Relaxed surfaces of CsBrSe4Hf8Si8P4Cu4 (Cmmm)

Miller indices refer to the conventional cell with roughly a = 5.0 Å, b = 43.6 Å, c = 5.0 Å. A slab's termination, or an adsorbate's site, needn't be the most stable one. Unless it was free, the lattice is the bulk crystal's, which may come from another functional.

A (010) slab (1 Br, 1 Cs, 4 Cu, 8 Hf, 4 P, 4 Se and 8 Si atoms), relaxed in r2SCAN+rVV10 with the first 18 atoms held:
30
Lattice="4.9841 0 0 0 4.9882 0 0 0 35.4676" pbc="T T F"
Hf 0 0 12.441
Hf 2.492 2.494 12.417
Si 1.246 1.248 14.552
Si 3.738 1.248 14.552
Si 1.246 3.74 14.552
Si 3.738 3.74 14.552
Hf 2.492 0 16.698
Hf 0 2.494 16.696
P 0 0 17.64
P 2.492 2.494 17.64
Cu 1.246 1.247 19.27
Cu 3.738 1.247 19.27
Cu 1.246 3.741 19.27
Cu 3.738 3.741 19.27
P 2.492 0 20.9
P 0 2.494 20.9
Hf 0 0 21.842
Hf 2.492 2.494 21.843
Cs 0 0 8.134
Br 2.492 2.494 8.182
Se 2.492 0 11.263
Se 0 2.494 11.262
Si 1.246 1.247 23.986
Si 3.738 1.247 23.986
Si 1.246 3.741 23.986
Si 3.738 3.741 23.986
Hf 2.492 0 26.109
Hf 0 2.494 26.11
Se 0 0 27.28
Se 2.492 2.494 27.28

A (130) slab (3 Br, 3 Cs, 12 Cu, 24 Hf, 12 P, 12 Se and 24 Si atoms), relaxed in r2SCAN+rVV10 with the first 41 atoms held:
90
Lattice="4.9882 0 0 0 23.3866 0 0 0 31.4013" pbc="T T F"
Se 2.494 2.911 12.387
Hf 0 4.028 12.764
Se 0 19.679 12.784
Si 1.248 16.164 12.913
Si 3.74 16.164 12.913
P 0 12.84 13.107
Hf 2.494 13.733 13.408
Cu 1.247 10.897 13.766
Cu 3.741 10.897 13.766
Br 2.494 22.59 13.766
Hf 2.494 8.06 14.124
P 0 8.954 14.426
Si 1.248 5.63 14.62
Si 3.74 5.63 14.62
Se 0 2.114 14.748
Hf 0 17.765 14.768
Hf 2.494 3.209 15.117
Se 2.494 18.883 15.145
Si 1.248 15.367 15.275
Si 3.74 15.367 15.275
P 2.494 12.043 15.468
Hf 0 12.935 15.769
Cu 1.247 10.1 16.127
Cu 3.741 10.1 16.127
Cs 0 21.793 16.127
Hf 0 7.265 16.486
P 2.494 8.157 16.787
Si 1.248 4.833 16.98
Si 3.74 4.833 16.98
Se 2.494 1.317 17.109
Hf 2.494 16.991 17.137
Hf 0 2.435 17.486
Se 0 18.086 17.507
Si 1.248 14.57 17.635
Si 3.74 14.57 17.635
P 0 11.246 17.829
Hf 2.494 12.14 18.131
Cu 1.247 9.303 18.489
Cu 3.741 9.303 18.489
Br 2.494 20.997 18.489
Hf 2.494 6.466 18.847
Si 1.239 17.629 8.185
Si 3.749 17.629 8.185
P 0 14.298 8.318
Hf 2.494 15.181 8.732
Cu 1.248 12.457 9.026
Cu 3.74 12.457 9.026
P 0 10.524 9.462
Hf 2.494 9.723 9.617
Si 1.256 7.24 9.835
Si 3.733 7.24 9.835
Se 0 3.781 10.048
Hf 0 19.249 10.07
Se 2.494 20.399 10.33
Hf 2.494 4.856 10.465
Si 1.246 16.912 10.513
Si 3.742 16.912 10.513
P 2.494 13.577 10.739
Hf 0 14.491 11.036
Cu 1.225 11.667 11.402
Cu 3.763 11.667 11.402
Cs 0 23.331 11.544
Hf 0 8.89 11.752
P 2.494 9.74 12.103
Si 1.252 6.466 12.226
Si 3.736 6.466 12.226
Hf 2.494 18.601 12.383
P 0 7.384 19.154
Se 0 0.472 19.429
Si 1.238 4.044 19.386
Si 3.75 4.044 19.386
Hf 0 16.122 19.467
Hf 2.494 1.67 19.828
Se 2.494 17.361 19.786
Si 1.256 13.732 20.07
Si 3.733 13.732 20.07
Hf 0 11.275 20.312
P 2.494 10.435 20.41
Cu 1.25 8.505 20.867
Cu 3.738 8.505 20.867
Cs 0 20.11 20.942
Hf 0 5.783 21.138
P 2.494 6.643 21.564
Hf 2.494 15.663 21.696
Si 1.27 3.361 21.754
Si 3.718 3.361 21.754
Hf 0 1.023 21.922
Se 2.494 0.095 22.217
Se 0 15.722 22.367
Br 2.494 17.932 23.179

A (111) slab (3 Br, 3 Cs, 12 Cu, 24 Hf, 12 P, 12 Se and 24 Si atoms), relaxed in r2SCAN+rVV10 with the first 34 atoms held:
90
Lattice="7.0515 0 0 1.7614 22.2294 0 0 0 26.6639" pbc="T T F"
Se 1.761 3.202 11.445
Se 5.287 3.202 11.445
Si 3.525 6.482 11.706
Si 7.05 6.482 11.705
Hf 1.761 8.621 11.876
Hf 5.287 8.619 11.876
Cu 3.524 11.185 12.08
Cu 7.05 11.185 12.08
P 1.761 12.81 12.209
P 5.287 12.809 12.209
Si 3.525 15.888 12.454
Si 7.049 15.888 12.454
Hf 1.761 17.992 12.621
Hf 5.287 18.016 12.623
Cs 0 0 12.958
Br 3.526 0 12.958
Hf 3.526 4.214 13.294
Hf 7.052 4.238 13.295
Si 1.764 6.342 13.463
Si 5.288 6.342 13.463
P 3.526 9.42 13.708
P 7.052 9.42 13.708
Cu 1.763 11.045 13.837
Cu 5.289 11.045 13.837
Hf 3.526 13.61 14.041
Hf 7.052 13.609 14.041
Si 1.763 15.748 14.212
Si 5.288 15.748 14.21
Se 3.526 19.028 14.472
Se 7.052 19.027 14.472
Se 1.764 2.922 14.959
Se 5.29 2.922 14.959
Si 3.527 6.202 15.219
Si 7.053 6.202 15.221
Br 1.787 3.362 8.028
Si 3.525 6.823 8.17
Si 7.061 6.82 8.169
Hf 1.759 8.966 8.502
Hf 5.289 8.98 8.524
Cu 3.512 11.393 8.579
Cu 7.063 11.386 8.574
P 1.76 12.841 8.58
P 5.289 12.808 8.561
Si 3.53 16.123 8.906
Si 7.043 16.123 8.905
Hf 1.76 18.071 9.288
Hf 5.286 18.083 9.313
Cs 3.393 0.344 9.716
Hf 3.486 4.634 9.819
Hf 7.099 4.617 9.818
Si 5.291 6.668 9.835
Si 1.764 6.689 9.881
P 3.522 9.659 10.211
P 7.054 9.657 10.213
Cu 1.761 11.298 10.374
Cu 5.288 11.301 10.372
Hf 3.525 13.753 10.421
Hf 7.047 13.752 10.42
Si 1.761 15.922 10.638
Si 5.287 15.923 10.642
Se 7.064 19.381 10.845
Se 3.506 19.375 10.852
Hf 1.764 8.432 15.467
Hf 5.303 8.475 15.468
Cu 3.531 10.919 15.53
Cu 7.048 10.922 15.53
P 1.762 12.548 15.7
P 5.289 12.556 15.683
Si 3.525 15.534 16.067
Si 7.049 15.536 16.067
Hf 5.288 17.736 16.295
Hf 1.758 17.75 16.288
Hf 3.479 4.051 16.752
Hf 7.16 3.824 16.851
Si 1.782 6.142 16.888
Si 5.297 6.26 16.883
Cs 4.953 21.956 16.86
P 3.539 9.401 17.338
P 7.045 9.397 17.336
Cu 1.765 10.79 17.288
Cu 5.292 10.829 17.321
Br 6.622 1.185 17.403
Hf 3.537 13.246 17.394
Hf 7.039 13.248 17.395
Si 1.761 15.329 17.727
Si 5.287 15.332 17.729
Se 3.523 18.641 17.923
Se 7.041 18.68 17.903
Se 2.021 3.171 18.596
Se 5.384 4.753 18.612

A (171) slab (4 Br, 4 Cs, 16 Cu, 32 Hf, 16 P, 16 Se and 32 Si atoms), relaxed in r2SCAN+rVV10 with the first 44 atoms held:
120
Lattice="7.0515 0 0 -1.773 25.3637 0 0 0 28.7474" pbc="T T F"
Hf 1.747 16.866 12.352
Hf 5.273 16.868 12.352
Cs -0.012 6.862 12.834
Br 3.514 6.862 12.834
Se 1.75 10.403 12.788
Se 5.276 10.403 12.788
Si 1.748 14.135 12.848
Si 5.275 14.135 12.849
Si -0.02 24.952 12.818
Si 3.508 24.952 12.819
Se 1.753 3.32 12.879
Se 5.278 3.32 12.879
Hf -0.017 22.219 13.315
Hf 3.508 22.221 13.316
Cu -0.016 19.115 13.604
Cu 3.51 19.115 13.604
Hf 3.517 1.432 13.846
Hf -0.009 1.453 13.857
Si -0.013 13.278 14.388
Si 3.513 13.277 14.389
P -0.015 16.833 14.351
P 3.511 16.833 14.351
P 1.747 20.538 14.397
P 5.273 20.539 14.397
Si 1.746 24.094 14.36
Si 5.271 24.095 14.358
Hf -0.012 10.576 14.902
Hf 3.514 10.555 14.89
Cu 1.748 18.257 15.144
Cu 5.274 18.257 15.144
Hf 1.75 15.152 15.433
Hf 5.276 15.151 15.432
Br -0.009 5.146 15.914
Cs 3.517 5.146 15.914
Se 1.753 8.688 15.868
Se 5.278 8.688 15.868
Si 1.752 12.419 15.929
Si 5.276 12.42 15.928
Si -0.015 23.236 15.899
Si 3.509 23.237 15.899
Se 1.756 1.605 15.959
Se 5.281 1.605 15.96
Hf -0.015 20.505 16.396
Hf 3.511 20.504 16.395
Si -0.016 16.678 8.149
Si 3.511 16.706 8.156
P -0.017 20.497 8.192
P 3.509 20.495 8.194
Hf -0.015 14.132 8.9
Hf 3.511 14.168 8.89
Cu 1.747 21.668 9.023
Cu 5.271 21.667 9.024
Hf 1.746 18.719 9.247
Hf 5.274 18.719 9.247
Si 1.752 1.073 9.622
Si 5.283 1.073 9.622
Se 1.787 12.255 9.567
Se 5.235 12.254 9.568
Se 1.739 4.713 9.66
Se 5.294 4.714 9.661
Cs 3.513 8.046 9.657
Si 1.743 15.999 9.715
Si 5.278 15.999 9.716
Br -0.014 9.406 10.058
Hf -0.016 23.884 10.345
Hf 3.506 23.885 10.345
Cu -0.017 20.811 10.557
Cu 3.509 20.81 10.558
Hf -0.01 3.14 10.704
Hf 3.516 3.175 10.726
Si -0.008 0.443 11.21
Si 3.517 0.454 11.205
P -0.016 18.527 11.22
P 3.509 18.53 11.222
P 1.745 22.257 11.309
P 5.271 22.258 11.309
Si -0.015 15.01 11.35
Si 3.511 15.031 11.351
Hf -0.014 12.203 11.734
Hf 3.512 12.295 11.799
Cu 1.746 19.946 12.072
Cu 5.273 19.946 12.072
Cu -0.014 17.426 16.676
Cu 3.511 17.425 16.676
Hf 5.272 25.077 16.949
Hf 1.746 25.168 17.014
P -0.013 15.115 17.439
P 3.513 15.113 17.438
Si 5.273 22.341 17.396
Si 1.748 22.361 17.397
Si -0.012 11.554 17.543
Si 3.514 11.565 17.537
P 1.748 18.844 17.527
P 5.274 18.842 17.526
Hf -0.011 8.832 18.022
Hf 3.515 8.868 18.043
Cu 1.749 16.561 18.19
Cu 5.275 16.561 18.19
Hf 1.749 13.488 18.403
Hf 5.278 13.486 18.402
Br 3.519 2.602 18.689
Si -0.011 21.373 19.032
Si 3.506 21.372 19.032
Cs -0.008 3.962 19.09
Se 1.767 7.295 19.088
Se 5.263 7.294 19.086
Si 1.754 10.935 19.126
Si 5.274 10.934 19.125
Se -0.055 25.117 19.18
Se 3.549 25.117 19.18
Hf -0.013 18.653 19.501
Hf 3.51 18.652 19.5
Cu -0.015 15.704 19.724
Cu 3.513 15.704 19.724
Hf 1.748 23.24 19.848
Hf 5.273 23.203 19.857
P 1.749 16.875 20.555
P 5.275 16.877 20.553
Si 1.748 20.693 20.598
Si 5.273 20.666 20.591

A (110) slab (3 Br, 3 Cs, 12 Cu, 24 Hf, 12 P, 12 Se and 24 Si atoms), relaxed in r2SCAN+rVV10 with the first 34 atoms held:
90
Lattice="4.9882 0 0 0 22.2991 0 0 0 30.8744" pbc="T T F"
Hf 0 8.176 12.673
P 2.494 9.112 12.779
P 0 12.352 13.143
Hf 2.494 13.289 13.248
Si 1.248 5.904 13.671
Si 3.74 5.904 13.671
Hf 0 17.518 13.724
Se 2.494 18.69 13.856
Cu 1.247 10.593 14.199
Cu 3.741 10.593 14.199
Cs 0 21.742 14.199
Se 2.494 2.496 14.542
Hf 0 3.667 14.674
Si 1.248 15.281 14.727
Si 3.74 15.281 14.727
Hf 2.494 7.896 15.15
P 0 8.833 15.255
P 2.494 12.073 15.619
Hf 0 13.009 15.725
Si 1.248 5.626 16.149
Si 3.74 5.626 16.149
Hf 2.494 17.263 16.203
Se 0 18.411 16.332
Cu 1.247 10.314 16.675
Cu 3.741 10.314 16.675
Br 2.494 21.464 16.675
Se 0 2.217 17.019
Hf 2.494 3.365 17.148
Si 1.248 15.002 17.202
Si 3.74 15.002 17.202
Hf 0 7.619 17.626
P 2.494 8.555 17.732
P 0 11.795 18.096
Hf 2.494 12.732 18.201
P 0 12.878 8.114
Hf 2.494 13.629 8.483
Se 2.494 18.852 8.533
Si 1.241 6.54 8.747
Si 3.747 6.54 8.747
Hf 0 17.991 9.013
Cu 1.249 11.164 9.182
Cu 3.739 11.164 9.182
Cs 0 0.05 9.475
Se 2.494 3.118 9.552
Si 1.251 15.772 9.693
Si 3.738 15.772 9.693
Hf 0 4.306 9.775
P 0 9.434 10.089
Hf 2.494 8.528 10.214
P 2.494 12.557 10.705
Hf 0 13.519 10.785
Si 1.251 6.227 11.168
Si 3.738 6.227 11.168
Hf 2.494 17.763 11.247
Se 0 18.972 11.363
Br 2.494 21.662 11.644
Cu 1.224 10.83 11.718
Cu 3.765 10.83 11.718
Se 0 2.786 12.06
Hf 2.494 3.927 12.162
Si 1.243 15.541 12.218
Si 3.745 15.541 12.218
Si 1.248 5.363 18.661
Si 3.74 5.363 18.661
Hf 0 16.964 18.699
Se 2.494 18.12 18.81
Cu 1.268 10.074 19.157
Cu 3.72 10.074 19.157
Cs 0 21.2 19.346
Se 2.494 1.902 19.398
Hf 0 3.171 19.625
Si 1.244 14.685 19.709
Si 3.745 14.685 19.709
Hf 2.494 7.371 20.092
P 0 8.332 20.172
Hf 0 12.386 20.662
P 2.494 11.46 20.784
Hf 2.494 16.646 21.09
Si 1.258 5.088 21.181
Si 3.73 5.088 21.181
Se 0 17.8 21.26
Cu 1.247 9.719 21.688
Cu 3.741 9.719 21.688
Hf 2.494 2.635 21.842
Si 1.25 14.391 22.129
Si 3.738 14.391 22.129
Br 2.494 22.284 22.301
Se 0 2.334 22.421
Hf 0 7.249 22.393
P 2.494 8 22.758

A (150) slab (3 Br, 3 Cs, 12 Cu, 24 Hf, 12 P, 12 Se and 24 Si atoms), relaxed in r2SCAN+rVV10 with the first 30 atoms held:
90
Lattice="4.9882 0 0 0 25.4224 0 0 0 28.5742" pbc="T T F"
Se 2.494 12.449 12.534
P 2.494 23.293 12.914
Hf 0 18.409 13.027
Hf 0 13.477 13.112
Si 1.248 15.928 13.061
Si 3.74 15.928 13.061
Br 2.494 8.55 13.201
Cu 1.247 21.261 13.201
Cu 3.741 21.261 13.201
Si 1.248 1.172 13.342
Si 3.74 1.172 13.342
Hf 0 3.623 13.29
Hf 0 24.114 13.375
P 2.494 19.23 13.488
Se 2.494 4.651 13.868
Se 0 11.228 14.707
P 0 22.072 15.086
Si 1.248 14.706 15.233
Si 3.74 14.706 15.233
Hf 2.494 17.186 15.198
Hf 2.494 12.235 15.273
Cs 0 7.329 15.373
Cu 1.247 20.04 15.373
Cu 3.741 20.04 15.373
Hf 2.494 2.423 15.474
Hf 2.494 22.894 15.549
Si 1.248 25.374 15.513
Si 3.74 25.374 15.513
P 0 18.008 15.66
Se 0 3.43 16.04
Se 2.494 15.236 8.133
P 2.494 0.246 8.502
Si 1.237 18.447 8.66
Si 3.751 18.447 8.66
Hf 0 15.951 8.825
Cu 1.251 23.712 8.841
Cu 3.737 23.712 8.841
Si 1.267 3.495 8.919
Si 3.721 3.495 8.919
Hf 0 20.896 8.915
P 2.494 21.724 8.93
Hf 0 1.001 9.088
Se 2.494 6.78 9.072
Hf 0 5.827 9.19
Br 2.494 11.913 9.253
Se 0 13.764 10.39
P 0 24.476 10.732
Hf 2.494 14.637 10.835
Cs 0 9.863 10.886
Si 1.247 17.198 10.862
Si 3.741 17.198 10.862
Hf 2.494 19.667 10.869
Cu 1.269 22.472 11.021
Cu 3.719 22.472 11.021
Si 1.238 2.387 11.124
Si 3.75 2.387 11.124
Hf 2.494 4.803 11.12
Hf 2.494 25.309 11.2
P 0 20.445 11.358
Se 0 5.905 11.745
Se 2.494 9.971 16.746
P 2.494 20.859 17.225
Si 1.256 13.487 17.447
Si 3.732 13.487 17.447
Hf 0 15.989 17.378
Hf 0 11.091 17.452
Cu 1.226 18.826 17.559
Cu 3.762 18.826 17.559
Hf 0 1.154 17.654
Hf 0 21.627 17.723
Si 1.251 24.099 17.715
Si 3.737 24.099 17.715
P 2.494 16.82 17.851
Se 2.494 2.216 18.219
Br 2.494 6.92 18.508
Hf 2.494 9.896 19.296
Hf 2.494 14.849 19.49
Se 0 9.16 19.631
Si 1.238 12.324 19.626
Si 3.75 12.324 19.626
P 0 19.571 19.65
Cs 0 4.815 19.655
Cu 1.243 17.581 19.741
Cu 3.745 17.581 19.741
Hf 2.494 20.408 19.668
Hf 2.494 25.342 19.743
Si 1.256 22.888 19.921
Si 3.732 22.888 19.921
P 0 15.616 20.073
Se 0 0.919 20.369

A (170) slab (3 Br, 3 Cs, 12 Cu, 24 Hf, 12 P, 12 Se and 24 Si atoms), relaxed in r2SCAN+rVV10 with the first 38 atoms held:
90
Lattice="4.9882 0 0 0 28.2019 0 0 0 30.2028" pbc="T T F"
Hf 2.494 1.78 12.821
Hf 0 13.81 12.776
Si 1.248 16.266 13.125
Si 3.74 16.266 13.125
Si 1.248 4.228 13.162
Si 3.74 4.228 13.162
Hf 2.494 6.684 13.51
Hf 0 18.696 13.451
P 0 7.425 14.093
Cu 1.247 9.477 14.122
Cu 3.741 9.477 14.122
Br 2.494 23.577 14.122
Se 2.494 27.533 14.064
P 0 11.528 14.152
Se 2.494 19.622 14.18
Hf 2.494 12.269 14.735
Hf 0 0.257 14.794
Si 1.248 2.687 15.12
Si 3.74 2.687 15.12
Si 1.248 14.725 15.082
Si 3.74 14.725 15.082
Hf 2.494 17.173 15.424
Hf 0 5.144 15.469
Se 0 25.991 16.022
P 2.494 5.884 16.051
Cu 1.247 7.935 16.08
Cu 3.741 7.935 16.08
P 2.494 9.986 16.11
Se 0 18.081 16.138
Cs 0 22.036 16.08
Hf 0 10.727 16.692
Hf 2.494 26.899 16.737
Si 1.248 13.183 17.041
Si 3.74 13.183 17.041
Si 1.248 1.145 17.079
Si 3.74 1.145 17.079
Hf 2.494 3.601 17.426
Hf 0 15.613 17.367
Se 0 4.03 8.218
Cs 0 0.011 8.457
Hf 2.494 4.915 8.986
Si 1.257 7.367 9.193
Si 3.731 7.367 9.193
Hf 2.494 9.776 9.826
Br 2.494 26.297 9.79
P 0 10.597 9.972
Se 2.494 2.429 10.144
Cu 1.242 12.577 10.195
Cu 3.746 12.577 10.195
P 0 14.564 10.165
Hf 0 3.37 10.861
Hf 2.494 15.229 10.872
Si 1.231 17.708 11.097
Si 3.757 17.708 11.097
Si 1.252 5.83 11.185
Si 3.737 5.83 11.185
Hf 0 8.272 11.558
Hf 2.494 20.01 11.672
Se 0 20.953 11.696
Se 0 0.882 12.09
Cs 0 24.973 12.069
P 2.494 8.951 12.167
Cu 1.226 11.013 12.155
Cu 3.762 11.013 12.155
P 2.494 13.037 12.179
Br 2.494 19.86 17.491
P 0 4.37 18.019
Cu 1.267 6.395 18.045
Cu 3.721 6.395 18.045
P 0 8.455 18.031
Se 2.494 16.449 18.108
Se 2.494 24.676 18.487
Hf 0 25.636 18.548
Hf 2.494 9.134 18.639
Si 1.244 11.574 19.015
Si 3.744 11.574 19.015
Si 1.268 27.909 19.104
Si 3.72 27.909 19.104
Hf 0 2.185 19.327
Hf 2.494 14.046 19.368
P 2.494 2.839 20.034
Cu 1.252 4.825 20.004
Cu 3.736 4.825 20.004
Se 0 14.943 20.045
P 2.494 6.804 20.221
Hf 0 7.629 20.373
Si 1.238 10.025 21.002
Si 3.75 10.025 21.002
Hf 0 12.492 21.227
Se 2.494 13.288 21.978

A (170) slab (5 Br, 5 Cs, 20 Cu, 40 Hf, 20 P, 20 Se and 40 Si atoms), relaxed in r2SCAN+rVV10 with the first 38 atoms held:
150
Lattice="4.9882 0 0 0 28.2019 0 0 0 38.0353" pbc="T T F"
Hf 0 10.727 16.692
Hf 2.494 26.899 16.737
Si 1.248 13.183 17.041
Si 3.74 13.183 17.041
Si 1.248 1.145 17.079
Si 3.74 1.145 17.079
Hf 2.494 3.601 17.426
Hf 0 15.613 17.367
P 0 4.342 18.009
Cu 1.247 6.394 18.039
Cu 3.741 6.394 18.039
Br 2.494 20.495 18.039
Se 2.494 24.45 17.981
P 0 8.445 18.068
Se 2.494 16.539 18.097
Hf 2.494 9.186 18.651
Hf 0 25.376 18.71
Si 1.248 11.642 18.998
Si 3.74 11.642 18.998
Si 1.248 27.806 19.036
Si 3.74 27.806 19.036
Hf 2.494 14.09 19.34
Hf 0 2.061 19.385
Se 0 22.908 19.939
P 2.494 2.801 19.968
Cu 1.247 4.852 19.997
Cu 3.741 4.852 19.997
P 2.494 6.903 20.026
Cs 0 18.953 19.997
Se 0 14.998 20.055
Hf 0 7.644 20.608
Hf 2.494 23.816 20.653
Si 1.248 10.1 20.957
Si 3.74 10.1 20.957
Si 1.248 26.264 20.995
Si 3.74 26.264 20.995
Hf 2.494 0.518 21.342
Hf 0 12.53 21.283
Se 0 4.066 8.219
Cs 0 0.133 8.395
Hf 2.494 4.952 8.998
Si 1.251 7.405 9.202
Si 3.737 7.405 9.202
Br 2.494 26.401 9.72
Hf 2.494 9.799 9.835
P 0 10.62 9.978
P 0 14.588 10.148
Se 2.494 2.468 10.156
Cu 1.243 12.597 10.184
Cu 3.745 12.597 10.184
Hf 0 3.415 10.864
Hf 2.494 15.255 10.852
Si 1.235 17.773 11.132
Si 3.753 17.773 11.132
Si 1.25 5.874 11.187
Si 3.739 5.874 11.187
Hf 0 8.302 11.574
Se 0 20.885 11.65
Hf 2.494 20.146 11.883
Cs 0 25.095 11.924
Se 0 0.905 12.09
P 2.494 8.977 12.188
Cu 1.227 11.026 12.156
Cu 3.761 11.026 12.156
P 2.494 13.049 12.163
Hf 0 13.793 12.748
Hf 2.494 1.817 12.828
Si 1.255 16.269 13.08
Si 3.733 16.269 13.08
Br 2.494 22.824 13.095
Si 1.248 4.273 13.153
Si 3.741 4.273 13.153
Hf 2.494 6.707 13.545
Hf 0 18.629 13.476
Se 2.494 27.518 14.035
P 0 7.444 14.096
P 0 11.536 14.14
Cu 1.244 9.498 14.153
Cu 3.744 9.498 14.153
Se 2.494 19.588 14.371
Hf 2.494 12.253 14.738
Hf 0 0.271 14.791
Si 1.244 2.702 15.111
Si 3.744 2.702 15.111
Si 1.241 14.709 15.061
Si 3.747 14.709 15.061
Hf 2.494 17.108 15.448
Hf 0 5.153 15.476
Cs 0 22.022 16.024
Se 0 25.965 15.992
P 2.494 5.881 16.06
Cu 1.247 7.934 16.087
Cu 3.741 7.934 16.087
P 2.494 9.993 16.125
Se 0 18.059 16.158
P 0 1.252 21.905
Cu 1.246 3.313 21.944
Cu 3.742 3.313 21.944
Se 2.494 21.381 21.896
P 0 5.366 21.974
Se 2.494 13.456 21.951
Br 2.494 17.546 22.184
Hf 2.494 6.101 22.561
Hf 0 22.327 22.622
Si 1.251 8.557 22.931
Si 3.737 8.557 22.931
Si 1.251 24.732 22.975
Si 3.737 24.732 22.975
Hf 2.494 11.054 23.324
Hf 0 27.193 23.29
Se 0 19.828 23.804
Cu 1.251 1.748 23.872
Cu 3.738 1.748 23.872
P 2.494 3.804 23.932
Se 0 11.853 23.931
P 2.494 27.912 23.886
Cs 0 15.802 24.054
Hf 0 4.54 24.486
Hf 2.494 20.793 24.571
Si 1.245 6.971 24.886
Si 3.743 6.971 24.886
Si 1.24 23.185 24.969
Si 3.748 23.185 24.969
Hf 0 9.432 25.231
Br 2.494 13.536 25.287
Hf 2.494 25.66 25.283
P 0 2.269 25.835
Cu 1.268 0.226 25.866
Cu 3.72 0.226 25.866
P 0 26.413 25.86
Se 2.494 10.253 25.981
Se 2.494 18.535 26.308
Hf 0 19.488 26.329
Hf 2.494 2.944 26.45
Si 1.244 5.367 26.844
Si 3.745 5.367 26.844
Si 1.271 21.749 26.968
Si 3.718 21.749 26.968
Hf 2.494 7.828 27.213
Hf 0 24.238 27.191
Cu 1.248 26.868 27.847
Cu 3.74 26.868 27.847
Se 0 8.739 27.887
P 2.494 24.887 27.891
P 2.494 0.63 28.046
Hf 0 1.442 28.188
Si 1.242 3.824 28.82
Si 3.746 3.824 28.82
Hf 0 6.283 29.055
Se 2.494 7.077 29.817

A (061) slab (3 Br, 3 Cs, 12 Cu, 24 Hf, 12 P, 12 Se and 24 Si atoms), relaxed in r2SCAN+rVV10 with the first 33 atoms held:
90
Lattice="4.9841 0 0 -2.4921 26.7391 0 0 0 29.4771" pbc="T T F"
Se 0 18.61 12.324
Br 0 22.552 12.672
Hf 2.492 17.633 12.984
Se 0 26.493 13.019
Si -1.246 15.185 13.131
Si 1.246 15.185 13.131
Hf 2.492 12.711 13.298
P 0 7.831 13.584
Cu 1.246 9.88 13.705
Cu 3.738 9.88 13.705
P 0 11.929 13.826
Hf 2.492 7.051 14.111
Si 1.246 4.574 14.278
Si 3.738 4.574 14.278
Hf 2.492 2.107 14.44
Se 2.492 20.006 14.391
Cs 2.492 23.947 14.739
Hf 0 19.048 15.037
Se 0 1.15 15.086
Si -1.246 16.582 15.199
Si 1.246 16.582 15.199
Hf 0 14.105 15.366
P 2.492 9.227 15.651
Cu 1.246 11.276 15.772
Cu 3.738 11.276 15.772
P 2.492 13.325 15.893
Hf 0 8.445 16.179
Si 1.246 5.971 16.346
Si 3.738 5.971 16.346
Hf 0 3.523 16.493
Se 0 21.402 16.458
Br 0 25.343 16.805
Se 2.492 2.546 17.153
Se 0 15.708 8.226
Si 1.256 12.356 8.946
Si 3.728 12.356 8.946
Hf 2.492 14.821 8.916
P 0 5.118 9.373
Hf 2.492 9.91 9.395
Cu 1.244 7.096 9.548
Cu 3.74 7.096 9.548
P 0 9.081 9.478
Si 1.228 1.909 10.047
Si 3.756 1.909 10.047
Hf 2.492 4.413 10.015
Se 2.492 17.225 10.269
Se 2.492 25.373 10.411
Hf 0 26.329 10.485
Cs 2.492 21.269 10.785
Hf 0 16.235 10.884
Si -1.251 13.744 11.044
Si 1.251 13.744 11.044
Hf 0 11.28 11.235
P 2.492 6.486 11.5
Cu 1.224 8.503 11.626
Cu 3.76 8.503 11.626
P 2.492 10.551 11.795
Hf 0 5.69 12.034
Si 1.256 3.199 12.162
Si 3.728 3.199 12.162
Hf 0 0.813 12.33
Hf 2.492 20.347 17.155
Si -1.234 17.962 17.315
Si 1.234 17.962 17.315
Hf 2.492 15.468 17.44
P 0 10.61 17.675
Cu 1.268 12.657 17.848
Cu 3.716 12.657 17.848
P 0 14.676 17.974
Hf 2.492 9.874 18.226
Si 1.246 7.412 18.433
Si 3.738 7.412 18.433
Hf 2.492 4.862 18.667
Cs 0 0.041 18.975
Hf 0 21.58 18.992
Se 2.492 22.511 19.047
Se 0 4.022 19.185
Si -1.263 19.249 19.432
Si 1.263 19.249 19.432
Hf 0 16.747 19.459
Cu -1.248 14.067 19.923
Cu 1.248 14.067 19.923
P 2.492 12.081 19.994
Hf 0 11.257 20.076
P 2.492 16.045 20.1
Br 2.492 2.25 20.457
Si 1.237 8.835 20.527
Si 3.747 8.835 20.527
Hf 0 6.332 20.564
Se 2.492 5.669 21.312
